Relaxed structures from a DFT study of interstitial H in amorphous In-Zn oxide (In:Zn = 5:1)

They can include metastable forms and reference structures, such as a clean host or a free molecule. Learned potentials proposed many of the starting structures, and made any amorphous part.

A periodic cell (HIn60O102Zn12, charge +1), relaxed in HSE06:
175
Lattice="13.3101 0 0 0 13.3101 0 0 0 13.3101" pbc="T T T"
O 1.881 4.686 0.023
O 12.558 5.458 0.004
O 4.288 7.198 0.037
O 12.084 12.648 0.05
In 12.95 10.613 0.234
In 2.639 8.717 0.251
O 6.683 0.393 0.462
In 5.624 2.264 0.523
In 9.863 2.539 0.515
O 2.9 12.652 0.559
O 3.534 2.228 0.843
In 7.937 5.166 0.762
Zn 11.164 6.643 0.816
O 0.295 1.898 0.909
In 5.747 8.473 0.987
O 8.221 9.067 0.962
O 9.671 11.907 1.004
In 13.304 3.925 1.164
In 3.497 5.541 1.17
O 7.692 3.172 1.339
O 1.238 9.99 1.335
In 2.041 0.961 1.505
In 10.058 9.941 1.591
O 4.017 9.418 1.805
In 8.112 13.118 1.783
O 11.229 3.475 1.941
O 9.467 6.086 1.861
O 6.664 6.399 1.876
H 7.509 10.57 1.95
In 11.418 12.864 2.01
O 9.894 1.068 2.083
O 2.417 7.24 2.072
In 2.985 11.255 2.07
O 11.946 10.845 2.228
O 7.383 11.311 2.568
O 5.457 1.936 2.709
O 11.988 6.627 2.664
O 1.235 12.486 2.706
O 0.959 4.701 2.85
In 8.185 7.722 2.775
O 4.234 4.885 2.955
O 6.325 8.746 3.012
In 0.739 6.782 3.212
In 10.695 5.01 3.313
O 9.876 8.802 3.263
In 7.484 2.727 3.365
In 0.319 10.438 3.42
O 2.089 1.886 3.477
O 4.43 11.92 3.525
In 3.919 3.001 3.643
O 12.138 0.425 3.745
O 7.574 0.666 3.693
In 3.537 8.327 3.736
In 10.885 2.097 3.792
In 6.046 5.678 3.754
O 2.316 10.103 3.875
In 5.432 0.307 4.056
O 13.2 8.54 4.145
In 6.128 10.534 4.071
O 9.288 3.489 4.152
In 0.808 0.105 4.497
In 0.851 3.405 4.462
In 11.301 7.951 4.491
O 12.116 3.723 4.565
O 6.284 3.817 4.63
O 7.682 6.776 4.624
O 4.824 6.91 4.874
O 2.077 6.969 4.932
O 9.621 11.722 5.032
O 10.713 6.014 5.176
O 4.601 9.586 5.234
O 13.074 11.554 5.224
O 4.592 1.727 5.401
O 2.73 3.775 5.433
In 3.266 11.169 5.434
O 6.348 12.293 5.422
O 10.106 1.096 5.5
In 8.278 13.272 5.63
O 2.437 13.001 5.688
Zn 6.242 7.98 5.757
In 11.325 12.619 5.794
O 0.583 1.81 5.883
O 7.14 9.729 5.905
In 3.577 5.609 6.012
O 9.982 8.427 6.089
Zn 9.299 2.956 6.186
Zn 11.864 4.781 6.305
In 8.937 6.529 6.304
In 2.673 1.661 6.364
In 9.113 10.301 6.429
In 5.94 2.869 6.596
O 7.72 1.781 6.666
In 1.578 8.015 6.702
O 1.954 10.083 6.773
Zn 13.203 10.408 6.906
O 12.851 8.291 7.034
O 8.336 4.671 7.113
O 5.136 4.659 7.169
O 10.927 3.316 7.251
In 6.212 11.069 7.25
Zn 12.422 1.899 7.41
O 3.244 7.021 7.438
O 7.186 7.287 7.439
O 11.24 10.744 7.434
O 8.126 11.988 7.497
O 11.919 0.062 7.621
O 13.302 5.103 7.557
O 4.323 11.803 7.586
In 10.924 8.677 8.017
O 10.713 6.511 8.171
O 3.156 1.407 8.271
In 6.503 5.564 8.488
O 9.014 9.494 8.499
Zn 7.751 1.388 8.644
O 5.814 1.743 8.633
In 2.525 10.992 8.57
In 9.777 4.59 8.672
In 12.876 6.733 8.757
O 0.396 10.889 8.905
In 4.588 0.056 9.033
O 0.212 2.181 9.025
O 1.342 7.888 9.138
Zn 13.044 3.966 9.186
In 11.936 12.031 9.202
In 7.327 8.403 9.261
O 6.531 10.345 9.305
In 3.48 7.526 9.414
O 8.677 2.853 9.64
O 3.626 9.594 9.615
In 8.52 11.365 9.587
O 8.315 5.649 9.815
O 5.629 7.205 9.807
O 8.474 0.151 9.917
In 1.875 1.413 9.891
O 12.014 8.466 9.904
O 2.766 12.571 9.928
O 11.151 3.781 10.006
Zn 4.995 2.752 10.175
O 5.806 4.483 10.152
O 13.145 5.477 10.5
In 0.627 9.291 10.492
O 10.565 10.984 10.521
In 10.229 1.866 10.633
O 11.529 0.235 10.74
O 5.511 12.559 10.741
O 3.239 2.641 10.827
O 3.139 6.138 10.899
O 8.549 8.589 11.047
In 4.984 10.479 11.012
In 7.602 3.924 11.132
In 10.61 8.847 11.348
Zn 8.628 6.678 11.462
In 7.183 0.221 11.719
O 1.317 0.649 11.732
O 6.384 2.249 11.75
In 5.08 5.927 11.679
O 0.444 10.958 11.691
In 11.332 4.843 11.763
O 8.232 11.562 11.784
In 1.263 6.053 11.871
In 2.256 12.088 11.969
O 10.457 6.804 12.186
O 1.122 8.078 12.228
In 10.205 12.355 12.184
O 7.115 5.825 12.31
O 3.295 10.325 12.277
O 9.284 0.997 12.414
In 12.804 1.07 12.402
O 11.503 2.662 12.389
O 5.997 9.38 12.445
O 9.255 4.158 12.55
Zn 7.835 9.813 12.499
Zn 3.108 3.274 12.582
O 4.781 4.364 13.166
O 11.232 9.472 13.205

A periodic cell (HIn60O102Zn12, charge +1), relaxed in r2SCAN:
175
Lattice="13.3101 0 0 0 13.3101 0 0 0 13.3101" pbc="T T T"
O 12.528 5.568 0.037
O 4.331 7.188 0.038
O 11.074 9.208 0.147
O 12.115 12.636 0.125
In 2.617 8.728 0.262
O 3.61 1.816 0.362
In 12.773 10.464 0.386
O 6.695 0.383 0.478
In 5.766 2.337 0.507
In 9.87 2.505 0.528
O 2.815 12.642 0.503
In 8.033 5.184 0.754
Zn 11.197 6.958 0.769
O 8.05 8.796 0.844
O 0.328 1.924 0.91
In 5.825 8.521 0.875
O 9.692 11.941 0.905
In 13.274 3.957 1.09
In 3.494 5.571 1.2
O 7.732 3.166 1.328
O 1.197 10.002 1.41
In 1.973 0.923 1.592
O 4.072 9.544 1.603
O 9.542 6.144 1.841
In 9.592 10.073 1.756
In 8.078 13.033 1.838
O 11.236 3.475 1.944
O 6.687 6.248 1.95
O 9.877 1.048 2.124
O 2.534 7.321 2.14
In 2.992 11.282 2.065
In 11.387 12.82 2.07
O 11.866 10.793 2.369
O 5.372 1.979 2.63
O 0.997 4.698 2.746
O 12.046 6.783 2.667
O 7.811 11.153 2.651
In 8.122 7.621 2.792
O 1.278 12.485 2.768
O 4.184 4.928 3.008
O 6.122 8.646 3.019
In 0.799 6.774 3.178
In 10.755 5.072 3.267
O 9.756 8.77 3.303
O 2.174 1.947 3.432
In 7.494 2.772 3.366
O 4.519 11.903 3.434
In 0.36 10.43 3.471
In 3.892 8.459 3.572
O 7.53 0.72 3.697
O 12.161 0.449 3.766
In 10.905 2.142 3.786
In 4.014 3.063 3.807
In 5.991 5.695 3.85
O 2.42 10.036 3.877
In 5.416 0.328 4.035
In 6.357 10.571 3.986
O 9.288 3.547 4.146
In 0.89 3.482 4.436
In 11.318 8.002 4.427
O 0.014 8.546 4.381
O 12.147 3.789 4.548
In 0.799 0.111 4.557
O 6.2 3.78 4.642
O 7.638 6.79 4.696
O 1.828 6.523 4.99
O 4.745 6.959 4.958
O 9.685 11.764 5.011
O 10.727 6.053 5.139
O 4.772 9.677 5.248
O 13.105 11.562 5.266
In 3.353 11.181 5.432
O 6.37 12.311 5.398
O 10.121 1.15 5.503
O 4.628 1.697 5.451
O 2.739 3.725 5.503
O 2.499 13.021 5.641
In 8.296 13.295 5.611
Zn 6.241 8.028 5.793
In 11.355 12.677 5.809
O 0.576 1.842 5.86
O 7.26 9.728 5.853
In 3.473 5.628 6.098
O 10.086 8.475 6.093
Zn 9.289 3 6.169
Zn 11.871 4.848 6.299
In 8.989 6.576 6.346
In 1.447 8.075 6.28
In 2.668 1.671 6.379
In 9.194 10.337 6.426
O 7.741 1.799 6.658
In 5.948 2.878 6.661
O 1.931 10.098 6.704
Zn 13.211 10.437 6.982
O 8.288 4.678 7.104
O 10.928 3.348 7.219
O 5.091 4.686 7.187
O 12.929 8.321 7.242
In 6.231 11.05 7.176
Zn 12.405 1.952 7.382
O 2.978 7.11 7.416
O 7.183 7.322 7.443
O 11.273 10.766 7.495
O 4.322 11.802 7.534
O 8.156 12.02 7.474
O 11.966 0.094 7.646
O 13.274 5.083 7.6
O 10.64 6.494 8.07
In 10.932 8.661 8.08
O 3.179 1.401 8.276
In 6.519 5.567 8.48
O 9.019 9.506 8.493
In 2.534 10.934 8.539
Zn 7.79 1.351 8.609
O 5.848 1.729 8.627
In 9.775 4.587 8.659
In 12.993 6.751 8.785
In 4.595 0.034 9.006
O 0.21 2.176 8.993
O 0.426 10.863 8.987
Zn 13.007 3.945 9.218
In 11.959 12.034 9.235
In 7.289 8.44 9.257
O 6.536 10.404 9.255
In 3.458 7.498 9.384
O 3.757 9.558 9.443
O 8.663 2.852 9.592
O 1.354 7.737 9.609
In 8.538 11.367 9.565
O 8.31 5.65 9.819
O 5.616 7.185 9.796
O 8.545 0.161 9.906
In 1.861 1.377 9.865
O 2.763 12.519 9.918
O 11.129 3.761 10.024
O 11.98 8.422 9.965
Zn 5.026 2.719 10.156
O 5.801 4.467 10.157
O 13.11 5.429 10.53
In 10.228 1.862 10.604
In 0.572 9.294 10.639
O 10.59 10.951 10.577
O 5.507 12.595 10.745
O 11.553 0.234 10.76
O 3.265 2.593 10.783
O 3.17 6.069 10.912
In 4.917 10.523 10.923
O 8.515 8.616 11.032
In 7.628 3.927 11.11
Zn 8.574 6.713 11.448
In 10.585 8.848 11.432
In 7.21 0.212 11.723
O 1.291 0.628 11.704
O 6.419 2.244 11.729
In 5.097 5.925 11.681
In 11.317 4.869 11.794
In 1.257 6.12 11.819
O 0.212 10.932 11.814
O 8.23 11.566 11.766
In 2.073 12.018 11.938
O 10.394 6.791 12.148
O 3.095 10.225 12.062
In 10.234 12.369 12.177
O 7.104 5.816 12.33
O 5.948 9.44 12.319
O 9.294 1.016 12.39
In 12.796 1.059 12.444
O 11.543 2.693 12.437
Zn 3.111 3.389 12.451
O 9.263 4.136 12.546
O 0.977 8.068 12.458
Zn 7.796 9.833 12.457
H 3.621 0.972 13.181
O 4.754 4.282 13.243
O 1.904 4.686 13.298

A periodic cell (HIn60O102Zn12, charge +1), relaxed in HSE06:
175
Lattice="13.3101 0 0 0 13.3101 0 0 0 13.3101" pbc="T T T"
O 1.943 4.711 0.019
O 12.533 5.486 0.038
O 10.977 9.489 0.02
O 4.362 7.205 0.052
O 12.085 12.673 0.135
In 2.597 8.753 0.263
O 3.63 1.799 0.372
In 12.755 10.536 0.386
O 6.696 0.375 0.47
In 5.777 2.319 0.512
In 9.881 2.489 0.533
O 2.793 12.654 0.498
O 0.381 1.948 0.847
In 8.01 5.143 0.773
Zn 11.166 6.754 0.813
O 8.008 8.79 0.834
In 5.797 8.598 0.868
O 9.665 11.976 0.932
In 13.301 3.944 1.132
In 3.545 5.595 1.204
O 7.728 3.137 1.338
O 1.173 10.024 1.392
In 1.971 0.93 1.601
O 4.036 9.566 1.6
In 9.538 10.082 1.699
In 8.054 13.034 1.846
O 9.528 6.069 1.866
O 11.256 3.447 1.958
O 6.709 6.193 1.997
O 9.865 1.057 2.139
O 2.534 7.324 2.147
In 2.975 11.302 2.07
In 11.349 12.819 2.081
O 11.877 10.818 2.369
O 5.373 1.975 2.639
O 7.772 11.152 2.644
O 12.047 6.728 2.663
O 0.967 4.706 2.792
In 8.099 7.607 2.772
O 1.291 12.514 2.77
O 4.196 4.93 3.012
O 6.096 8.644 2.996
In 0.803 6.779 3.196
O 9.759 8.74 3.199
In 10.757 5.022 3.297
O 2.185 1.985 3.407
In 7.5 2.758 3.37
O 4.52 11.918 3.418
In 0.344 10.415 3.461
In 3.873 8.458 3.568
O 7.521 0.715 3.703
O 12.16 0.442 3.756
In 10.903 2.115 3.807
In 4.015 3.071 3.795
In 5.998 5.688 3.879
O 2.397 10.051 3.866
In 5.409 0.33 4.041
In 6.331 10.572 3.982
O 9.294 3.511 4.156
O 13.278 8.534 4.34
In 0.89 3.455 4.444
In 11.282 7.989 4.371
In 0.783 0.081 4.569
O 6.223 3.775 4.638
O 12.151 3.758 4.577
O 7.645 6.81 4.698
O 1.876 6.593 4.986
O 4.753 6.956 4.964
O 9.671 11.752 5.034
O 10.716 6.053 5.122
O 4.742 9.68 5.201
O 13.104 11.557 5.26
O 4.629 1.715 5.442
In 3.339 11.175 5.42
O 6.365 12.314 5.395
O 10.123 1.118 5.515
O 2.738 3.735 5.502
O 2.518 13.022 5.602
In 8.29 13.287 5.613
O 0.604 1.816 5.848
Zn 6.257 8.019 5.79
In 11.342 12.638 5.827
O 7.225 9.742 5.864
O 10.084 8.486 6.047
In 3.488 5.63 6.102
Zn 9.291 2.979 6.186
Zn 11.847 4.863 6.317
In 1.474 8.074 6.321
In 2.683 1.659 6.361
In 8.989 6.571 6.351
In 9.171 10.32 6.428
O 7.732 1.79 6.665
In 5.956 2.883 6.652
O 1.945 10.094 6.716
Zn 13.221 10.436 6.994
O 8.28 4.672 7.119
O 10.928 3.347 7.235
O 5.114 4.688 7.184
In 6.237 11.076 7.185
O 12.951 8.314 7.252
Zn 12.412 1.933 7.393
O 2.972 7.07 7.449
O 7.19 7.312 7.454
O 11.284 10.752 7.482
O 4.33 11.802 7.54
O 8.158 12.012 7.466
O 11.986 0.07 7.635
O 13.239 5.145 7.623
O 10.55 6.506 8.018
In 10.937 8.64 8.035
O 3.147 1.366 8.261
In 6.533 5.565 8.492
O 9.036 9.499 8.479
Zn 7.767 1.367 8.63
O 5.819 1.735 8.623
In 2.543 10.925 8.551
In 9.766 4.587 8.661
In 13.064 6.794 8.821
In 4.582 0.035 9.005
O 0.225 2.218 8.982
O 0.434 10.873 8.996
Zn 12.998 3.98 9.212
In 7.303 8.446 9.241
O 6.561 10.402 9.247
In 11.957 12.029 9.228
In 3.491 7.514 9.394
O 3.792 9.566 9.43
O 8.688 2.837 9.619
O 1.395 7.816 9.595
In 8.541 11.372 9.556
O 8.324 5.622 9.847
O 5.64 7.187 9.798
O 8.488 0.145 9.911
In 1.861 1.41 9.857
O 11.981 8.422 9.947
O 2.778 12.506 9.917
O 11.129 3.797 10.03
Zn 5.027 2.734 10.168
O 5.821 4.474 10.169
O 13.149 5.459 10.544
O 10.574 10.98 10.529
In 10.239 1.873 10.639
In 0.571 9.307 10.663
O 5.501 12.598 10.734
O 11.537 0.234 10.751
O 3.251 2.623 10.78
O 3.201 6.105 10.923
In 4.909 10.546 10.917
O 8.528 8.582 11.011
In 7.639 3.917 11.121
In 10.584 8.865 11.399
Zn 8.608 6.689 11.472
O 1.258 0.608 11.648
In 7.211 0.199 11.721
O 6.43 2.242 11.739
In 5.123 5.93 11.691
In 11.329 4.861 11.791
In 1.304 6.103 11.839
O 0.232 10.941 11.823
O 8.243 11.556 11.768
In 2.081 12.029 11.927
O 3.085 10.232 12.048
O 10.437 6.81 12.193
In 10.226 12.35 12.182
O 7.122 5.799 12.346
O 5.931 9.488 12.318
O 9.297 1.002 12.394
In 12.793 1.053 12.429
O 11.523 2.664 12.414
O 1.004 8.044 12.447
Zn 7.79 9.806 12.412
Zn 3.133 3.378 12.48
O 9.272 4.128 12.566
H 3.632 0.94 13.226
O 4.774 4.282 13.251

A periodic cell (HIn60O102Zn12, charge +1), relaxed in r2SCAN:
175
Lattice="13.3101 0 0 0 13.3101 0 0 0 13.3101" pbc="T T T"
O 1.896 4.702 0.038
O 12.56 5.516 0.008
O 11.053 9.255 0.101
O 12.085 12.646 0.13
In 2.599 8.744 0.243
In 12.764 10.487 0.389
O 6.678 0.336 0.476
In 5.642 2.224 0.532
In 9.851 2.478 0.53
O 2.89 12.586 0.499
O 3.545 2.155 0.728
In 7.986 5.12 0.778
Zn 11.169 6.941 0.755
O 8.012 8.78 0.831
O 0.311 1.883 0.935
In 5.786 8.554 0.873
O 9.669 11.949 0.918
In 13.292 3.914 1.131
In 3.572 5.553 1.154
O 7.7 3.104 1.315
O 1.175 9.979 1.417
In 2.067 0.936 1.489
O 4.036 9.523 1.608
In 9.561 10.069 1.725
O 9.518 6.112 1.819
O 11.237 3.465 1.931
In 8.048 13.009 1.86
O 6.654 6.212 1.953
O 2.521 7.282 1.982
O 9.865 1.041 2.136
In 2.989 11.269 2.093
In 11.377 12.822 2.082
O 11.851 10.794 2.371
O 12.038 6.791 2.598
O 5.42 1.936 2.711
O 7.773 11.118 2.651
O 1.282 12.479 2.728
O 0.931 4.719 2.815
In 8.091 7.604 2.759
O 4.187 4.923 3.011
O 6.076 8.607 3.019
In 0.806 6.813 3.075
In 10.739 5.052 3.248
O 9.732 8.751 3.248
In 7.479 2.726 3.364
O 2.091 1.902 3.463
In 0.349 10.45 3.464
O 4.508 11.897 3.48
In 3.805 8.354 3.644
O 7.548 0.675 3.728
In 3.931 3.024 3.715
O 12.157 0.442 3.786
In 10.879 2.127 3.797
In 6.02 5.651 3.867
O 2.4 10.023 3.898
In 6.324 10.532 3.995
In 5.418 0.317 4.113
O 9.269 3.53 4.141
In 0.825 3.431 4.448
In 11.291 8.003 4.363
O 13.301 8.528 4.351
In 0.842 0.139 4.503
O 12.097 3.769 4.573
O 6.236 3.764 4.667
O 7.678 6.779 4.68
O 2.197 6.907 4.709
O 4.851 6.92 5.026
O 9.708 11.748 5.033
O 10.726 6.058 5.088
O 4.747 9.647 5.273
O 13.133 11.57 5.262
In 3.366 11.2 5.422
O 6.374 12.278 5.429
O 10.114 1.143 5.524
O 4.584 1.736 5.458
O 2.688 3.778 5.46
In 8.306 13.259 5.637
O 2.497 13.036 5.664
Zn 6.298 8.015 5.79
In 11.384 12.685 5.79
O 0.556 1.827 5.894
O 7.277 9.713 5.861
In 3.492 5.638 6.051
In 1.463 8.178 6.143
O 10.129 8.479 6.061
Zn 9.263 2.973 6.172
Zn 11.808 4.887 6.322
In 8.992 6.556 6.335
In 2.648 1.697 6.397
In 9.229 10.314 6.45
O 7.716 1.762 6.676
In 5.944 2.894 6.652
O 1.946 10.141 6.715
Zn 13.238 10.477 7.002
O 8.217 4.633 7.112
O 10.903 3.353 7.228
O 5.043 4.68 7.218
In 6.233 11.011 7.198
O 13.02 8.29 7.254
Zn 12.384 1.94 7.39
O 2.746 6.978 7.424
O 7.177 7.297 7.463
O 11.323 10.718 7.517
O 4.344 11.842 7.529
O 8.173 11.976 7.488
O 13.247 5.128 7.588
O 11.945 0.081 7.654
O 10.492 6.457 7.95
In 11 8.57 8.048
O 3.18 1.47 8.305
In 6.535 5.522 8.461
O 9.09 9.457 8.504
In 2.554 10.99 8.542
Zn 7.771 1.354 8.628
O 5.835 1.773 8.661
In 9.73 4.574 8.661
In 0.001 6.801 8.788
In 4.603 0.066 8.987
O 0.19 2.205 8.997
O 0.465 10.883 9.013
Zn 12.952 3.974 9.18
In 11.969 12.021 9.24
In 3.529 7.546 9.257
In 7.363 8.392 9.259
O 3.869 9.591 9.288
O 6.591 10.348 9.26
O 8.645 2.849 9.625
In 8.566 11.346 9.563
O 1.528 7.824 9.737
O 8.291 5.66 9.836
O 5.566 7.18 9.812
O 8.548 0.154 9.901
In 1.868 1.49 9.894
O 12.078 8.397 9.94
O 2.778 12.579 9.921
O 11.112 3.767 10.014
Zn 4.978 2.735 10.195
O 5.794 4.476 10.159
H 3.075 4.927 10.451
O 13.146 5.451 10.494
In 10.223 1.843 10.606
O 10.609 10.943 10.578
O 3.148 2.951 10.719
In 0.654 9.369 10.702
O 5.529 12.57 10.695
O 11.562 0.226 10.766
O 3.104 5.85 10.794
In 4.933 10.507 10.869
O 8.548 8.587 11.044
In 7.598 3.902 11.143
In 10.64 8.84 11.378
Zn 8.625 6.688 11.485
In 7.199 0.192 11.722
O 1.354 0.715 11.739
O 6.345 2.214 11.734
In 5.148 5.942 11.673
In 11.298 4.826 11.792
O 0.24 11.014 11.844
O 8.241 11.549 11.757
O 3.004 10.158 11.894
In 2.139 12.075 11.943
In 1.079 6.093 12.002
O 10.454 6.783 12.145
In 10.23 12.358 12.186
O 7.143 5.82 12.339
O 5.931 9.489 12.325
O 9.271 1 12.386
In 12.809 1.046 12.445
O 11.522 2.665 12.419
Zn 7.797 9.812 12.437
O 0.923 8.075 12.49
Zn 3.098 3.286 12.576
O 9.255 4.118 12.551
O 4.796 4.356 13.151
O 4.318 7.215 13.227

A periodic cell (HIn60O102Zn12, charge +1), relaxed in HSE06:
175
Lattice="13.3101 0 0 0 13.3101 0 0 0 13.3101" pbc="T T T"
O 12.563 5.411 0.011
O 1.94 4.734 0.09
O 12.073 12.702 0.155
In 2.538 8.725 0.283
In 12.732 10.558 0.404
O 6.704 0.321 0.483
In 9.898 2.442 0.532
O 2.833 12.555 0.46
O 3.612 2.049 0.602
In 5.68 2.18 0.551
O 0.455 1.919 0.764
In 7.97 5.062 0.806
Zn 11.144 6.701 0.798
In 5.736 8.701 0.834
O 7.932 8.791 0.778
O 9.651 11.995 0.963
In 0.017 3.877 1.172
In 3.632 5.598 1.185
O 7.679 3.062 1.336
O 1.122 9.982 1.415
In 2.122 0.942 1.483
O 3.974 9.552 1.599
In 9.468 10.078 1.638
O 9.507 6.023 1.848
In 8.037 13.017 1.892
O 11.283 3.423 1.955
O 6.685 6.123 2.019
O 2.521 7.283 2.026
In 2.96 11.29 2.096
In 11.339 12.815 2.107
O 9.858 1.058 2.167
O 11.865 10.814 2.385
O 12.036 6.729 2.599
O 7.732 11.114 2.638
O 5.386 1.917 2.742
In 8.04 7.593 2.721
O 1.309 12.533 2.7
O 0.904 4.711 2.855
O 4.189 4.912 3.034
O 6.044 8.611 2.965
In 0.797 6.797 3.109
O 9.722 8.71 3.106
In 10.743 4.994 3.283
O 2.106 1.955 3.416
In 7.48 2.713 3.375
In 0.329 10.419 3.471
O 4.517 11.899 3.456
In 3.787 8.361 3.636
O 7.533 0.677 3.748
O 12.164 0.442 3.775
In 10.887 2.099 3.834
In 3.937 3.03 3.76
In 6.019 5.642 3.909
O 2.375 10.039 3.875
In 6.299 10.532 3.984
In 5.393 0.312 4.142
O 9.276 3.493 4.156
In 11.24 7.995 4.295
O 13.253 8.499 4.324
In 0.839 0.123 4.485
In 0.842 3.42 4.476
O 12.11 3.747 4.611
O 6.252 3.753 4.672
O 7.658 6.822 4.683
O 2.165 6.894 4.744
O 4.828 6.912 5.022
O 9.704 11.754 5.049
O 10.691 6.068 5.068
O 4.722 9.63 5.205
O 13.155 11.58 5.252
In 3.356 11.176 5.404
O 6.376 12.284 5.423
O 4.587 1.746 5.501
O 2.692 3.763 5.507
O 2.559 13.042 5.55
O 10.136 1.119 5.561
In 8.311 13.27 5.646
Zn 6.273 8.023 5.795
In 11.389 12.631 5.837
O 0.602 1.793 5.876
O 7.239 9.734 5.861
O 10.118 8.502 6.008
In 3.499 5.629 6.069
Zn 9.271 2.965 6.193
In 1.451 8.123 6.194
Zn 11.778 4.941 6.331
In 8.966 6.578 6.329
In 2.666 1.631 6.424
In 9.198 10.312 6.434
O 7.711 1.772 6.693
In 5.963 2.918 6.656
O 1.965 10.097 6.693
Zn 13.269 10.474 7.021
O 8.199 4.654 7.127
O 10.903 3.387 7.24
O 5.069 4.691 7.231
In 6.251 11.05 7.203
O 13.021 8.329 7.269
Zn 12.376 1.935 7.359
O 2.779 6.954 7.446
O 7.158 7.308 7.477
O 11.345 10.741 7.484
O 4.345 11.817 7.507
O 8.18 11.996 7.473
O 13.201 5.268 7.593
O 11.994 0.076 7.658
O 10.431 6.49 7.928
In 10.989 8.594 8.005
O 3.004 1.171 8.351
In 6.546 5.54 8.498
O 9.09 9.474 8.468
In 2.608 10.86 8.528
O 5.754 1.771 8.644
Zn 7.72 1.38 8.657
In 9.705 4.594 8.661
O 0.193 2.361 8.907
In 13.282 6.882 8.858
In 4.609 0.014 9.02
O 0.531 10.913 9.019
Zn 12.847 4.084 9.122
In 7.345 8.438 9.238
O 6.615 10.389 9.239
In 12.015 12.016 9.243
In 3.551 7.496 9.287
O 3.958 9.5 9.258
In 8.58 11.39 9.545
O 8.639 2.855 9.641
O 1.548 7.877 9.708
O 5.604 7.161 9.842
O 8.581 0.187 9.884
In 1.814 1.753 9.888
O 8.314 5.648 9.875
O 12.064 8.429 9.917
O 11.072 3.789 10.021
O 3.149 12.138 10.092
Zn 5.041 2.734 10.25
O 5.824 4.487 10.192
H 3.123 4.953 10.491
O 13.135 5.481 10.521
O 10.595 10.984 10.493
In 10.201 1.81 10.603
O 3.183 3.042 10.716
O 5.689 12.621 10.652
O 11.566 0.223 10.754
O 3.129 5.875 10.827
In 0.765 9.371 10.796
In 4.826 10.622 10.822
O 8.545 8.578 11.012
In 7.632 3.919 11.163
In 10.636 8.883 11.335
O 1.286 0.603 11.479
Zn 8.655 6.7 11.515
In 7.266 0.201 11.742
In 5.189 5.96 11.709
O 8.294 11.56 11.748
O 6.392 2.232 11.764
In 11.287 4.798 11.797
O 0.182 11.021 11.841
O 2.839 10.025 11.875
In 2.096 12.024 11.931
In 1.065 6.044 12.044
O 10.493 6.812 12.198
In 10.265 12.306 12.201
O 5.844 9.677 12.316
Zn 7.735 9.823 12.341
O 9.301 0.973 12.395
In 12.831 1.025 12.388
O 11.525 2.629 12.395
O 7.181 5.806 12.37
O 0.889 8.006 12.525
Zn 3.15 3.346 12.609
O 9.276 4.096 12.596
O 4.814 4.393 13.181
O 10.912 9.62 13.248
O 4.365 7.246 13.264
